Relaxed surfaces of MnGa3Ti4 (P4/mmm)

Miller indices refer to the conventional cell with roughly a = 5.6 Å, c = 4.0 Å. A slab's termination, or an adsorbate's site, needn't be the most stable one. Unless it was free, the lattice is the bulk crystal's, which may come from another functional.

A (201) slab (15 Ga, 5 Mn and 20 Ti atoms, net moment 4.5 μB), relaxed in r2SCAN:
40
Lattice="5.7102 0 0 0 9.5756 0 0 0 23.8831" pbc="T T F"
Ga 2.855 2.995 7.201
Ga 2.855 7.83 7.246
Mn 0 3.017 7.299
Ga 0 7.804 7.319
Ti 1.411 0.639 7.469
Ti 4.299 0.639 7.469
Ti 1.419 5.494 7.481
Ti 4.291 5.494 7.481
Ti 1.417 3.766 9.605
Ti 4.293 3.766 9.605
Mn 0 6.146 9.612
Ga 0 1.359 9.685
Ga 2.855 1.383 9.666
Ga 2.855 6.165 9.676
Ti 1.408 8.556 9.678
Ti 4.302 8.556 9.678
Ga 0 4.468 11.942
Ga 2.855 4.468 11.942
Ti 1.41 6.862 11.921
Ti 4.3 6.862 11.921
Mn 0 9.256 11.942
Ga 2.855 9.256 11.942
Ti 1.41 2.074 11.962
Ti 4.3 2.074 11.962
Ti 1.408 0.379 14.205
Ti 4.302 0.379 14.205
Ga 2.855 2.771 14.207
Ga 0 7.577 14.198
Ga 2.855 7.552 14.217
Mn 0 2.79 14.272
Ti 1.417 5.17 14.278
Ti 4.293 5.17 14.278
Ti 1.419 3.442 16.402
Ti 4.291 3.442 16.402
Ti 1.411 8.297 16.414
Ti 4.299 8.297 16.414
Ga 0 1.132 16.564
Ga 2.855 1.106 16.637
Mn 0 5.919 16.584
Ga 2.855 5.941 16.682

A (101) slab (24 Ga, 8 Mn and 32 Ti atoms, net moment 6.8 μB), relaxed in r2SCAN:
64
Lattice="5.7102 0 0 0 13.7662 0 0 0 27.4536" pbc="T T F"
Mn 0 13.74 7.297
Ga 2.855 0.148 7.41
Ti 1.39 2.254 8.263
Ti 4.32 2.254 8.263
Ti 1.418 9.221 8.396
Ti 4.292 9.221 8.396
Ga 2.855 11.529 8.663
Ga 2.855 4.519 8.807
Ga 0 4.485 8.881
Ga 0 11.417 8.871
Ti 1.411 6.743 9.739
Ti 4.299 6.743 9.739
Ti 1.413 13.673 9.762
Ti 4.297 13.673 9.762
Mn 0 2.158 10.52
Mn 0 8.99 10.496
Ga 2.855 2.167 10.557
Ga 2.855 8.93 10.609
Ti 1.421 11.227 11.29
Ti 4.29 11.227 11.29
Ti 1.407 4.394 11.374
Ti 4.304 4.394 11.374
Ga 0 6.663 12.119
Ga 2.855 6.662 12.135
Ga 0 13.488 12.145
Ga 2.855 13.505 12.141
Ti 1.409 2.033 12.901
Ti 4.302 2.033 12.901
Ti 1.401 8.928 12.931
Ti 4.309 8.928 12.931
Mn 0 11.176 13.701
Ga 2.855 11.187 13.696
Mn 0 4.291 13.753
Ga 2.855 4.28 13.758
Ti 1.401 6.539 14.523
Ti 4.309 6.539 14.523
Ti 1.409 13.435 14.552
Ti 4.302 13.435 14.552
Ga 0 1.979 15.309
Ga 2.855 1.962 15.312
Ga 0 8.805 15.335
Ga 2.855 8.805 15.319
Ti 1.407 11.074 16.079
Ti 4.304 11.074 16.079
Ti 1.421 4.241 16.164
Ti 4.29 4.241 16.164
Ga 2.855 6.537 16.844
Mn 0 13.309 16.934
Ga 2.855 13.301 16.897
Mn 0 6.477 16.958
Ti 1.413 1.794 17.691
Ti 4.297 1.794 17.691
Ti 1.411 8.725 17.715
Ti 4.299 8.725 17.715
Ga 0 4.051 18.583
Ga 2.855 10.949 18.647
Ga 0 10.982 18.573
Ga 2.855 3.939 18.791
Ti 1.418 6.247 19.057
Ti 4.292 6.247 19.057
Ti 1.39 13.213 19.191
Ti 4.32 13.213 19.191
Ga 2.855 1.553 20.043
Mn 0 1.727 20.157
